Relaxed surfaces of ScZr4N5 (I4/m)

Miller indices refer to the conventional cell with roughly a = 7.3 Å, c = 4.6 Å. A slab's termination, or an adsorbate's site, needn't be the most stable one. Unless it was free, the lattice is the bulk crystal's, which may come from another functional.

A (310) slab (25 N, 5 Sc and 20 Zr atoms), relaxed in r2SCAN:
50
Lattice="4.5713 0 0 2.2856 11.4134 0 0 0 24.1738" pbc="T T F"
N 2.286 6.838 7.432
N 4.571 0.01 7.478
N 2.286 2.279 7.517
N 4.572 4.547 7.486
N 4.571 9.141 7.525
Zr 2.286 0.002 7.636
Sc 4.571 2.283 7.582
Zr 2.286 4.562 7.618
Zr 4.571 6.859 7.626
Zr 2.286 9.115 7.635
Zr 4.571 0.009 9.802
Zr 2.286 2.3 9.8
N 4.571 2.274 9.781
Zr 4.571 4.534 9.812
N 2.286 4.565 9.818
Zr 2.286 6.844 9.792
N 4.571 6.871 9.78
N 2.286 9.137 9.788
Sc 4.571 9.136 9.829
N 4.571 11.388 9.794
N 4.571 0.014 12.122
N 2.285 2.309 12.081
Zr 4.571 2.292 12.121
Sc 2.286 4.565 12.087
N 4.571 4.565 12.087
N 2.286 6.822 12.093
Zr 4.571 6.839 12.053
Zr 2.286 9.135 12.095
N 4.571 9.117 12.052
Zr 4.571 11.409 12.079
Sc 2.286 11.408 14.345
Zr 2.285 2.287 14.382
N 4.571 2.26 14.394
N 2.286 4.566 14.356
Zr 4.571 4.597 14.362
Zr 2.286 6.831 14.374
N 4.571 6.856 14.393
Zr 4.571 9.122 14.372
N 2.286 9.156 14.379
N 4.571 11.407 14.386
Zr 2.285 0.016 16.539
Zr 4.572 2.272 16.548
Zr 2.286 9.129 16.538
Zr 2.285 4.569 16.556
Sc 4.571 6.848 16.592
N 2.286 11.403 16.648
N 2.285 2.293 16.742
N 4.571 4.584 16.688
N 2.286 6.852 16.657
N 4.571 9.121 16.696

A (001) slab (25 N, 5 Sc and 20 Zr atoms), relaxed in r2SCAN:
50
Lattice="7.2185 0 0 0 7.2185 0 0 0 24.1426" pbc="T T F"
N 5.052 0.717 7.46
N 0.717 2.166 7.46
N 3.609 3.609 7.492
N 6.502 5.052 7.46
N 2.166 6.502 7.46
Sc 0 0 7.563
Zr 2.864 1.436 7.611
Zr 5.782 2.864 7.611
Zr 1.436 4.354 7.611
Zr 4.354 5.782 7.611
N 0 0 9.776
Zr 5.064 0.728 9.787
N 2.903 1.465 9.78
Zr 0.728 2.155 9.787
N 5.753 2.903 9.78
Sc 3.609 3.609 9.798
N 1.465 4.315 9.78
Zr 6.491 5.064 9.787
N 4.315 5.753 9.78
Zr 2.155 6.491 9.787
Sc 0 0 12.071
N 5.072 0.702 12.071
Zr 2.864 1.45 12.071
N 0.702 2.146 12.071
Zr 5.768 2.864 12.071
N 3.609 3.609 12.071
Zr 1.45 4.355 12.071
N 6.517 5.072 12.071
Zr 4.355 5.768 12.071
N 2.146 6.517 12.071
Sc 3.609 3.609 14.345
N 0 0 14.367
Zr 5.064 0.728 14.356
N 2.903 1.465 14.363
Zr 0.728 2.155 14.356
N 5.753 2.903 14.363
N 1.465 4.315 14.363
Zr 6.491 5.064 14.356
N 4.315 5.753 14.363
Zr 2.155 6.491 14.356
Zr 2.864 1.436 16.531
Zr 5.782 2.864 16.531
Zr 1.436 4.354 16.531
Zr 4.354 5.782 16.531
Sc 0 0 16.58
N 5.052 0.717 16.682
N 0.717 2.166 16.682
N 3.609 3.609 16.65
N 6.502 5.052 16.682
N 2.166 6.502 16.682

A (100) slab (15 N, 3 Sc and 12 Zr atoms), relaxed in r2SCAN:
30
Lattice="4.5713 0 0 0 7.2185 0 0 0 25.1402" pbc="T T F"
N 0 0.532 7.516
Zr 2.286 0.489 7.637
N 2.286 5.709 8.197
Zr 0 5.742 8.39
N 0 3.623 9.014
Sc 2.286 3.69 9.048
Zr 0 1.533 9.551
N 2.286 1.48 9.594
N 0 6.503 10.429
Zr 2.286 6.498 10.407
N 2.286 4.32 11.145
Zr 0 4.337 11.177
N 0 2.141 11.807
Zr 2.286 2.12 11.785
Sc 0 0 12.57
N 2.286 0 12.57
N 0 5.077 13.333
Zr 2.286 5.098 13.355
Zr 0 2.881 13.963
N 2.286 2.899 13.995
N 0 0.715 14.711
Zr 2.286 0.72 14.733
N 2.286 5.739 15.546
Zr 0 5.685 15.59
Sc 2.286 3.528 16.092
N 0 3.595 16.126
Zr 0 1.476 16.75
N 2.286 1.51 16.943
Zr 2.286 6.729 17.503
N 0 6.686 17.624

A (001) slab with O added as an adsorbate (20 N, 1 O, 4 Sc and 16 Zr atoms), relaxed in RPBE with the first 20 atoms held:
41
Lattice="7.2737 0 0 0 7.2737 0 0 0 21.9093" pbc="T T F"
N 5.086 0.725 6.233
N 0.725 2.188 6.233
N 3.637 3.637 6.207
N 6.548 5.086 6.233
N 2.188 6.548 6.233
Sc 0 0 6.348
Zr 2.891 1.456 6.377
Zr 5.817 2.891 6.377
Zr 1.456 4.383 6.377
Zr 4.383 5.817 6.377
N 0 0 8.5
N 2.921 1.477 8.473
N 5.797 2.921 8.473
N 1.477 4.353 8.473
N 4.353 5.797 8.473
Zr 5.106 0.727 8.623
Zr 0.727 2.168 8.623
Sc 3.637 3.637 8.593
Zr 6.547 5.106 8.623
Zr 2.168 6.547 8.623
Zr 2.889 1.422 10.807
Zr 5.801 2.909 10.797
Zr 1.489 4.409 10.806
Zr 4.339 5.821 10.813
N 5.111 0.717 10.947
N 3.637 3.64 10.919
N 2.176 6.554 10.889
Sc 0.049 7.252 10.852
N 0.715 2.161 10.953
N 6.562 5.11 10.954
Zr 5.091 0.74 13.053
N 2.918 1.485 13.122
Zr 0.752 2.18 13.056
N 5.826 2.911 13.149
Sc 3.633 3.634 13.089
N 1.436 4.318 13.124
Zr 6.534 5.094 13.058
N 4.411 5.822 13.117
N 7.227 0.007 13.155
Zr 2.187 6.526 13.624
O 2.204 6.519 15.416

A (001) slab with O added as an adsorbate (20 N, 1 O, 4 Sc and 16 Zr atoms), relaxed in RPBE with the first 20 atoms held:
41
Lattice="7.2737 0 0 0 7.2737 0 0 0 21.9093" pbc="T T F"
N 5.086 0.725 6.233
N 0.725 2.188 6.233
N 3.637 3.637 6.207
N 6.548 5.086 6.233
N 2.188 6.548 6.233
Sc 0 0 6.348
Zr 2.891 1.456 6.377
Zr 5.817 2.891 6.377
Zr 1.456 4.383 6.377
Zr 4.383 5.817 6.377
N 0 0 8.5
N 2.921 1.477 8.473
N 5.797 2.921 8.473
N 1.477 4.353 8.473
N 4.353 5.797 8.473
Zr 5.106 0.727 8.623
Zr 0.727 2.168 8.623
Sc 3.637 3.637 8.593
Zr 6.547 5.106 8.623
Zr 2.168 6.547 8.623
Sc 0.043 0.004 10.843
Zr 2.873 1.474 10.804
Zr 5.851 2.888 10.791
Zr 1.473 4.375 10.821
Zr 4.331 5.826 10.797
N 5.106 0.721 10.902
N 3.651 3.656 10.901
N 6.547 5.092 10.93
N 0.722 2.18 11
N 2.173 6.553 11.001
Zr 5.101 0.748 13.004
N 3.068 1.558 12.959
Zr 6.533 5.077 13.032
N 7.128 7.186 12.977
Sc 3.644 3.664 13.063
N 5.86 2.894 13.176
N 1.443 4.375 13.208
N 4.346 5.852 13.173
Zr 0.811 2.075 13.312
Zr 2.128 6.652 13.306
O 1.47 0.725 14.729

A (001) slab (20 N, 4 Sc and 16 Zr atoms), relaxed in RPBE with the first 20 atoms held:
40
Lattice="7.2737 0 0 0 7.2737 0 0 0 21.9093" pbc="T T F"
N 5.086 0.725 6.233
N 0.725 2.188 6.233
N 3.637 3.637 6.207
N 6.548 5.086 6.233
N 2.188 6.548 6.233
Sc 0 0 6.348
Zr 2.891 1.456 6.377
Zr 5.817 2.891 6.377
Zr 1.456 4.383 6.377
Zr 4.383 5.817 6.377
N 0 0 8.5
N 2.921 1.477 8.473
N 5.797 2.921 8.473
N 1.477 4.353 8.473
N 4.353 5.797 8.473
Zr 5.106 0.727 8.623
Zr 0.727 2.168 8.623
Sc 3.637 3.637 8.593
Zr 6.547 5.106 8.623
Zr 2.168 6.547 8.623
Sc 0 0.001 10.817
Zr 2.912 1.469 10.789
Zr 5.805 2.912 10.789
Zr 1.469 4.362 10.789
Zr 4.362 5.805 10.789
N 5.117 0.715 10.92
N 0.715 2.157 10.919
N 3.637 3.638 10.894
N 6.559 5.118 10.919
N 2.157 6.559 10.92
Zr 5.093 0.746 13.024
Zr 0.745 2.182 13.024
Zr 6.528 5.094 13.024
Zr 2.181 6.53 13.025
Sc 3.637 3.637 13.058
N 0 0.001 13.191
N 2.913 1.451 13.17
N 5.823 2.914 13.171
N 1.451 4.362 13.171
N 4.361 5.824 13.17

A (310) slab (20 N, 4 Sc and 16 Zr atoms), relaxed in RPBE:
40
Lattice="4.6062 0 0 2.3031 11.5007 0 0 0 21.9388" pbc="T T F"
N 4.606 0.004 7.475
N 2.303 2.306 7.527
N 4.606 4.595 7.5
N 2.303 6.892 7.464
N 4.606 9.207 7.497
Zr 2.303 0.007 7.637
Sc 4.606 2.305 7.598
Zr 2.303 4.593 7.649
Zr 4.606 6.906 7.644
Zr 2.303 9.192 7.646
N 4.606 2.296 9.739
N 4.606 6.926 9.741
N 2.303 9.211 9.744
Zr 4.606 0.017 9.84
N 2.303 4.596 9.79
N 4.606 11.473 9.753
Zr 2.303 2.297 9.88
Zr 4.606 4.578 9.875
Zr 2.303 6.903 9.881
Sc 4.606 9.209 9.888
Zr 2.303 0.003 12.059
Zr 4.606 2.283 12.099
Sc 2.303 4.592 12.051
Zr 4.606 6.898 12.058
Zr 2.303 9.223 12.064
N 4.606 9.205 12.148
N 4.606 0.004 12.2
N 2.303 2.328 12.186
N 4.606 4.59 12.195
N 2.303 6.875 12.198
Zr 2.303 2.293 14.302
Zr 4.606 4.608 14.293
Zr 2.303 6.895 14.295
Zr 4.606 9.208 14.289
Sc 2.303 11.496 14.34
N 2.303 4.594 14.442
N 2.303 9.206 14.439
N 4.606 11.495 14.412
N 4.606 2.296 14.463
N 4.606 6.909 14.475

A (310) slab with O added as an adsorbate (40 N, 1 O, 8 Sc and 32 Zr atoms), relaxed in RPBE with the first 40 atoms held:
81
Lattice="9.2124 0 0 2.3031 11.5007 0 0 0 21.9388" pbc="T T F"
N 0 0.004 6.225
N 4.606 0.004 6.225
N 4.606 4.595 6.25
N 9.212 4.595 6.25
N 2.303 6.892 6.214
N 6.909 6.892 6.214
N 4.606 9.207 6.247
N 9.212 9.207 6.247
N 2.303 2.306 6.277
Sc 4.606 2.305 6.348
N 6.909 2.306 6.277
Sc 9.212 2.305 6.348
Zr 2.303 0.007 6.387
Zr 6.909 0.007 6.387
Zr 2.303 4.593 6.399
Zr 6.909 4.593 6.399
Zr 4.606 6.906 6.394
Zr 9.212 6.906 6.394
Zr 2.303 9.192 6.396
Zr 6.909 9.192 6.396
N 4.606 2.296 8.489
N 9.212 2.296 8.489
N 2.303 4.596 8.54
N 6.909 4.596 8.54
N 4.606 6.926 8.491
N 9.212 6.926 8.491
N 2.303 9.211 8.494
N 6.909 9.211 8.494
N 4.606 11.473 8.503
N 9.212 11.473 8.503
Zr 4.606 0.017 8.59
Zr 9.212 0.017 8.59
Zr 2.303 2.297 8.63
Zr 6.909 2.297 8.63
Zr 4.606 4.578 8.625
Zr 9.212 4.578 8.625
Zr 2.303 6.903 8.631
Zr 6.909 6.903 8.631
Sc 4.606 9.209 8.638
Sc 9.212 9.209 8.638
Zr 4.611 2.269 10.834
Zr 9.206 2.265 10.832
Sc 2.296 4.597 10.801
Sc 6.916 4.598 10.802
Zr 4.607 6.906 10.801
Zr 9.213 6.95 10.811
Zr 2.248 9.22 10.824
Zr 6.964 9.222 10.823
Zr 4.606 11.494 10.812
Zr 9.211 11.456 10.842
N 2.302 2.321 10.942
N 4.607 4.589 10.944
N 4.606 9.2 10.931
N 9.212 9.198 10.873
N 6.91 2.316 10.952
N 9.211 4.594 10.959
N 2.299 6.881 10.959
N 6.912 6.881 10.959
N 6.912 11.498 10.961
N 11.513 11.496 10.962
Zr 2.305 2.293 13.047
Zr 4.605 4.6 13.038
Zr 9.212 4.594 13.047
Sc 4.607 0.003 13.104
N 6.908 0.043 13.121
Sc 9.211 0.004 13.105
Zr 6.907 2.289 13.059
Zr 2.302 6.888 13.052
Zr 6.909 6.889 13.052
N 2.339 9.191 13.134
Zr 4.606 9.208 13.055
N 6.873 9.194 13.135
N 4.605 2.295 13.204
N 9.211 2.289 13.202
N 2.298 4.59 13.178
N 6.913 4.599 13.18
N 4.606 6.915 13.204
N 9.213 6.879 13.163
N 4.605 11.484 13.153
Zr 9.212 9.22 13.658
O 9.216 9.247 15.457

A (310) slab with O added as an adsorbate (40 N, 1 O, 8 Sc and 32 Zr atoms), relaxed in RPBE with the first 40 atoms held:
81
Lattice="9.2124 0 0 2.3031 11.5007 0 0 0 21.9388" pbc="T T F"
N 0 0.004 6.225
N 4.606 0.004 6.225
N 4.606 4.595 6.25
N 9.212 4.595 6.25
N 2.303 6.892 6.214
N 6.909 6.892 6.214
N 4.606 9.207 6.247
N 9.212 9.207 6.247
N 2.303 2.306 6.277
Sc 4.606 2.305 6.348
N 6.909 2.306 6.277
Sc 9.212 2.305 6.348
Zr 2.303 0.007 6.387
Zr 6.909 0.007 6.387
Zr 2.303 4.593 6.399
Zr 6.909 4.593 6.399
Zr 4.606 6.906 6.394
Zr 9.212 6.906 6.394
Zr 2.303 9.192 6.396
Zr 6.909 9.192 6.396
N 4.606 2.296 8.489
N 9.212 2.296 8.489
N 2.303 4.596 8.54
N 6.909 4.596 8.54
N 4.606 6.926 8.491
N 9.212 6.926 8.491
N 2.303 9.211 8.494
N 6.909 9.211 8.494
N 4.606 11.473 8.503
N 9.212 11.473 8.503
Zr 4.606 0.017 8.59
Zr 9.212 0.017 8.59
Zr 2.303 2.297 8.63
Zr 6.909 2.297 8.63
Zr 4.606 4.578 8.625
Zr 9.212 4.578 8.625
Zr 2.303 6.903 8.631
Zr 6.909 6.903 8.631
Sc 4.606 9.209 8.638
Sc 9.212 9.209 8.638
Zr 2.313 0.022 10.8
Zr 9.227 2.281 10.827
Sc 2.353 4.607 10.826
Sc 6.888 4.613 10.835
Zr 4.628 6.876 10.806
Zr 9.16 6.886 10.811
Zr 2.288 9.221 10.803
Zr 6.893 9.182 10.83
Zr 9.197 11.49 10.8
N 9.211 0.003 10.947
Zr 4.62 2.324 10.855
N 6.924 2.305 10.925
N 9.236 4.583 10.923
N 2.284 6.884 10.943
N 4.59 9.211 10.898
N 9.193 9.188 10.917
N 4.603 0.008 10.96
N 2.323 2.339 10.959
N 4.614 4.598 11.006
N 6.896 6.881 11.017
Zr 6.938 2.28 13.031
N 7.04 4.473 12.985
Zr 9.22 4.583 13.024
Zr 2.278 6.907 13.031
N 4.468 7.044 12.987
Zr 4.578 9.237 13.027
Sc 4.605 0.003 13.09
Sc 9.209 0.002 13.079
Zr 2.331 2.312 13.066
Zr 9.178 9.201 13.054
N 2.306 0.019 13.153
N 4.634 2.324 13.221
N 9.235 2.29 13.195
N 2.336 4.623 13.213
N 9.164 6.884 13.224
N 2.272 9.211 13.175
N 6.873 9.183 13.2
N 9.201 11.468 13.152
Zr 4.702 4.68 13.316
Zr 6.812 6.801 13.324
O 5.744 5.749 14.75

A (310) slab (40 N, 8 Sc and 32 Zr atoms), relaxed in RPBE with the first 40 atoms held:
80
Lattice="9.2124 0 0 2.3031 11.5007 0 0 0 21.9388" pbc="T T F"
N 0 0.004 6.225
N 4.606 0.004 6.225
N 4.606 4.595 6.25
N 9.212 4.595 6.25
N 2.303 6.892 6.214
N 6.909 6.892 6.214
N 4.606 9.207 6.247
N 9.212 9.207 6.247
N 2.303 2.306 6.277
Sc 4.606 2.305 6.348
N 6.909 2.306 6.277
Sc 9.212 2.305 6.348
Zr 2.303 0.007 6.387
Zr 6.909 0.007 6.387
Zr 2.303 4.593 6.399
Zr 6.909 4.593 6.399
Zr 4.606 6.906 6.394
Zr 9.212 6.906 6.394
Zr 2.303 9.192 6.396
Zr 6.909 9.192 6.396
N 4.606 2.296 8.489
N 9.212 2.296 8.489
N 2.303 4.596 8.54
N 6.909 4.596 8.54
N 4.606 6.926 8.491
N 9.212 6.926 8.491
N 2.303 9.211 8.494
N 6.909 9.211 8.494
N 4.606 11.473 8.503
N 9.212 11.473 8.503
Zr 4.606 0.017 8.59
Zr 9.212 0.017 8.59
Zr 2.303 2.297 8.63
Zr 6.909 2.297 8.63
Zr 4.606 4.578 8.625
Zr 9.212 4.578 8.625
Zr 2.303 6.903 8.631
Zr 6.909 6.903 8.631
Sc 4.606 9.209 8.638
Sc 9.212 9.209 8.638
Zr 2.302 0.002 10.803
Zr 6.909 0.002 10.803
Zr 4.606 2.275 10.838
Zr 9.212 2.275 10.838
Sc 2.303 4.591 10.796
Sc 6.909 4.591 10.797
Zr 4.607 6.9 10.8
Zr 9.213 6.9 10.8
Zr 2.303 9.224 10.81
Zr 6.909 9.225 10.809
N 0 0.003 10.949
N 4.606 0.003 10.948
N 2.303 2.325 10.935
N 6.909 2.325 10.936
N 4.606 4.587 10.936
N 9.212 4.588 10.937
N 2.303 6.874 10.943
N 6.909 6.874 10.943
N 4.606 9.203 10.89
N 9.212 9.203 10.891
Zr 2.304 2.289 13.046
Zr 6.909 2.29 13.046
Zr 4.605 4.601 13.037
Zr 9.212 4.6 13.037
Zr 2.303 6.892 13.037
Zr 6.908 6.892 13.037
Zr 4.606 9.211 13.034
Zr 9.212 9.211 13.033
Sc 2.303 11.499 13.085
Sc 6.909 11.5 13.085
N 4.606 2.295 13.213
N 9.211 2.296 13.213
N 2.302 4.593 13.185
N 6.909 4.593 13.185
N 4.606 6.908 13.218
N 9.212 6.909 13.216
N 2.302 9.203 13.185
N 6.91 9.203 13.185
N 4.605 11.491 13.16
N 9.212 11.49 13.16

A (001) slab with N10Zr8 beyond the crystal's formula (25 N, 3 Sc and 20 Zr atoms), relaxed in r2SCAN:
48
Lattice="7.2185 0 0 0 7.2185 0 0 0 24.1426" pbc="T T F"
N 3.609 3.609 7.538
N 4.862 0.766 7.563
Zr 2.774 1.413 7.605
N 0.766 2.357 7.563
Zr 5.806 2.774 7.605
Zr 1.413 4.445 7.605
N 6.452 4.862 7.563
Zr 4.445 5.806 7.605
N 2.357 6.452 7.563
N 2.894 1.47 9.745
N 5.749 2.894 9.745
N 1.47 4.325 9.745
N 4.325 5.749 9.745
Zr 5.117 0.682 9.785
Zr 0.682 2.101 9.785
Sc 3.609 3.609 9.777
Zr 6.536 5.117 9.785
Zr 2.101 6.536 9.785
N 0 0 9.882
Sc 0 0 12.071
N 5.031 0.726 12.071
Zr 2.82 1.435 12.071
N 0.726 2.187 12.071
Zr 5.783 2.82 12.071
N 3.609 3.609 12.071
Zr 1.435 4.398 12.071
N 6.492 5.031 12.071
Zr 4.398 5.783 12.071
N 2.187 6.492 12.071
N 0 0 14.261
Zr 5.117 0.682 14.357
N 2.894 1.47 14.397
Zr 0.682 2.101 14.357
N 5.749 2.894 14.397
Sc 3.609 3.609 14.365
N 1.47 4.325 14.397
Zr 6.536 5.117 14.357
N 4.325 5.749 14.397
Zr 2.101 6.536 14.357
Zr 2.774 1.413 16.537
Zr 5.806 2.774 16.537
Zr 1.413 4.445 16.537
Zr 4.445 5.806 16.537
N 4.862 0.766 16.579
N 0.766 2.357 16.579
N 3.609 3.609 16.605
N 6.452 4.862 16.579
N 2.357 6.452 16.579

A (001) slab with N10Zr8 beyond the crystal's formula (50 N, 8 Sc and 40 Zr atoms), relaxed in r2SCAN:
98
Lattice="7.2185 0 0 0 14.4369 0 0 0 24.1426" pbc="T T F"
N 4.865 0.794 7.538
N 0.734 2.35 7.547
N 3.595 3.608 7.514
N 6.486 5.049 7.487
N 2.165 6.521 7.461
N 5.053 7.916 7.461
N 0.733 9.388 7.487
N 3.623 10.829 7.514
N 6.485 12.087 7.547
N 2.353 13.643 7.538
Zr 2.761 1.393 7.6
Zr 5.777 2.791 7.596
Zr 1.436 4.388 7.625
Zr 4.361 5.778 7.623
Sc 0 7.218 7.579
Zr 2.858 8.659 7.623
Zr 5.782 10.049 7.625
Zr 1.441 11.646 7.596
Zr 4.458 13.044 7.6
N 2.888 1.457 9.748
N 5.743 2.901 9.745
N 1.475 11.536 9.745
N 4.33 12.98 9.748
Zr 5.115 0.701 9.77
Zr 0.679 2.094 9.783
Sc 3.596 3.596 9.785
N 1.451 4.315 9.778
Zr 6.488 5.067 9.79
N 4.315 5.733 9.786
Zr 2.17 6.51 9.798
N 0 7.218 9.785
Zr 5.049 7.926 9.798
N 2.903 8.704 9.786
Zr 0.731 9.37 9.79
N 5.767 10.122 9.778
Sc 3.623 10.841 9.785
Zr 6.539 12.342 9.783
Zr 2.103 13.736 9.77
N 0 0 9.887
Sc 0 0 12.071
N 5.037 0.711 12.071
Zr 2.83 1.444 12.071
N 0.71 2.163 12.071
Zr 5.774 2.842 12.071
N 3.604 3.593 12.071
Zr 1.45 4.373 12.071
N 6.513 5.062 12.071
Zr 4.356 5.77 12.071
N 2.133 6.512 12.071
Sc 0 7.218 12.071
N 5.086 7.925 12.071
Zr 2.862 8.667 12.071
N 0.706 9.375 12.071
Zr 5.768 10.064 12.071
N 3.615 10.844 12.071
Zr 1.444 11.595 12.071
N 6.508 12.274 12.071
Zr 4.389 12.992 12.071
N 2.181 13.726 12.071
N 0 0 14.255
Zr 2.17 6.51 14.345
Zr 5.049 7.926 14.345
Zr 5.115 0.701 14.372
N 2.888 1.457 14.394
Zr 0.679 2.094 14.36
N 5.743 2.901 14.398
Sc 3.596 3.596 14.357
N 1.451 4.315 14.365
Zr 6.488 5.067 14.352
N 4.315 5.733 14.357
N 0 7.218 14.358
N 2.903 8.704 14.357
Zr 0.731 9.37 14.352
N 5.767 10.122 14.365
Sc 3.623 10.841 14.357
N 1.475 11.536 14.398
Zr 6.539 12.342 14.36
N 4.33 12.98 14.394
Zr 2.103 13.736 14.372
Zr 2.761 1.393 16.542
Zr 5.777 2.791 16.546
Zr 1.436 4.388 16.517
Zr 4.361 5.778 16.52
Zr 2.858 8.659 16.52
Zr 5.782 10.049 16.517
Zr 1.441 11.646 16.546
Zr 4.458 13.044 16.542
N 4.865 0.794 16.605
N 0.734 2.35 16.596
N 3.595 3.608 16.629
Sc 0 7.218 16.564
N 3.623 10.829 16.629
N 6.485 12.087 16.596
N 2.353 13.643 16.605
N 6.486 5.049 16.655
N 2.165 6.521 16.682
N 5.053 7.916 16.682
N 0.733 9.388 16.655

A (001) slab with N30Zr24 beyond the crystal's formula (50 N, 4 Sc and 40 Zr atoms), relaxed in r2SCAN:
94
Lattice="7.2185 0 0 0 14.4369 0 0 0 24.1426" pbc="T T F"
N 3.609 10.828 7.331
N 3.609 3.609 7.503
N 4.855 0.768 7.581
Zr 2.779 1.38 7.601
N 0.758 2.353 7.56
Zr 5.81 2.779 7.575
Zr 1.408 4.44 7.575
N 6.461 4.866 7.56
Zr 4.44 5.838 7.601
N 2.364 6.451 7.581
N 4.875 7.994 7.607
Zr 2.82 8.707 7.634
N 0.783 9.577 7.627
N 6.436 12.078 7.627
Zr 4.399 12.948 7.634
N 2.344 13.662 7.607
Zr 5.777 10.022 7.655
Zr 1.442 11.634 7.655
N 2.877 1.457 9.715
N 5.751 2.897 9.697
Sc 3.609 3.609 9.746
N 1.468 4.322 9.697
N 4.342 5.762 9.715
N 2.864 8.591 9.73
N 5.854 10.057 9.747
N 1.364 11.598 9.747
N 4.355 13.064 9.73
Zr 5.11 0.731 9.805
Zr 0.7 2.126 9.807
Zr 6.518 5.092 9.807
Zr 2.109 6.488 9.805
Zr 5.089 7.945 9.825
Zr 0.766 9.351 9.827
Zr 6.452 12.305 9.827
Zr 2.129 13.71 9.825
N 0.008 7.232 9.903
N 7.211 14.424 9.903
N 3.609 3.609 11.938
Zr 5.743 10.076 12.044
Zr 1.475 11.579 12.044
Sc 0 0 12.071
N 5.045 0.711 12.061
Zr 2.861 1.472 12.07
N 0.712 2.175 12.077
Zr 5.743 2.858 12.099
Zr 1.475 4.36 12.099
N 6.507 5.044 12.077
Zr 4.358 5.746 12.07
N 2.173 6.507 12.061
Sc 0 7.218 12.071
N 5.045 7.93 12.082
Zr 2.861 8.691 12.073
N 0.712 9.393 12.065
N 6.507 12.262 12.065
Zr 4.358 12.964 12.073
N 2.173 13.726 12.082
N 3.609 10.828 12.205
N 0.008 0.013 14.24
N 7.211 7.205 14.24
Zr 5.089 0.727 14.318
Zr 0.766 2.132 14.316
Zr 6.452 5.086 14.316
Zr 2.129 6.492 14.318
Zr 5.11 7.949 14.337
Zr 0.7 9.345 14.336
Zr 6.518 12.31 14.336
Zr 2.109 13.706 14.337
N 2.864 1.373 14.413
N 5.854 2.839 14.395
N 1.364 4.379 14.395
N 4.355 5.846 14.413
N 2.877 8.675 14.427
N 5.751 10.115 14.446
Sc 3.609 10.828 14.396
N 1.468 11.54 14.446
N 4.342 12.98 14.427
N 4.875 0.775 16.536
Zr 2.82 1.489 16.508
N 0.783 2.358 16.515
Zr 5.777 2.803 16.487
Zr 1.442 4.415 16.487
N 6.436 4.86 16.515
Zr 4.399 5.73 16.508
N 2.344 6.443 16.536
Zr 2.779 8.598 16.542
Zr 4.44 13.057 16.542
N 4.855 7.986 16.562
N 0.758 9.571 16.582
Zr 5.81 9.997 16.567
N 3.609 10.828 16.64
Zr 1.408 11.658 16.567
N 6.461 12.084 16.582
N 2.364 13.669 16.562
N 3.609 3.609 16.812

A (001) slab with N20Zr16 beyond the crystal's formula (25 N, 1 Sc and 20 Zr atoms), relaxed in r2SCAN:
46
Lattice="7.2185 0 0 0 7.2185 0 0 0 24.1426" pbc="T T F"
N 3.609 3.609 7.324
N 4.86 0.786 7.621
Zr 2.817 1.455 7.628
N 0.786 2.358 7.621
Zr 5.763 2.817 7.628
Zr 1.455 4.401 7.628
N 6.432 4.86 7.621
Zr 4.401 5.763 7.628
N 2.358 6.432 7.621
N 2.845 1.352 9.734
N 5.866 2.845 9.734
N 1.352 4.373 9.734
N 4.373 5.866 9.734
Zr 5.073 0.773 9.821
Zr 0.773 2.146 9.821
Zr 6.445 5.073 9.821
Zr 2.146 6.445 9.821
N 0 0 9.919
Sc 0 0 12.071
N 5.05 0.718 12.071
Zr 2.911 1.529 12.071
N 0.718 2.168 12.071
Zr 5.689 2.911 12.071
N 3.609 3.609 12.071
Zr 1.529 4.307 12.071
N 6.501 5.05 12.071
Zr 4.307 5.689 12.071
N 2.168 6.501 12.071
N 0 0 14.223
Zr 5.073 0.773 14.322
Zr 0.773 2.146 14.322
Zr 6.445 5.073 14.322
Zr 2.146 6.445 14.322
N 2.845 1.352 14.409
N 5.866 2.845 14.409
N 1.352 4.373 14.409
N 4.373 5.866 14.409
N 4.86 0.786 16.521
Zr 2.817 1.455 16.515
N 0.786 2.358 16.521
Zr 5.763 2.817 16.515
Zr 1.455 4.401 16.515
N 6.432 4.86 16.521
Zr 4.401 5.763 16.515
N 2.358 6.432 16.521
N 3.609 3.609 16.818
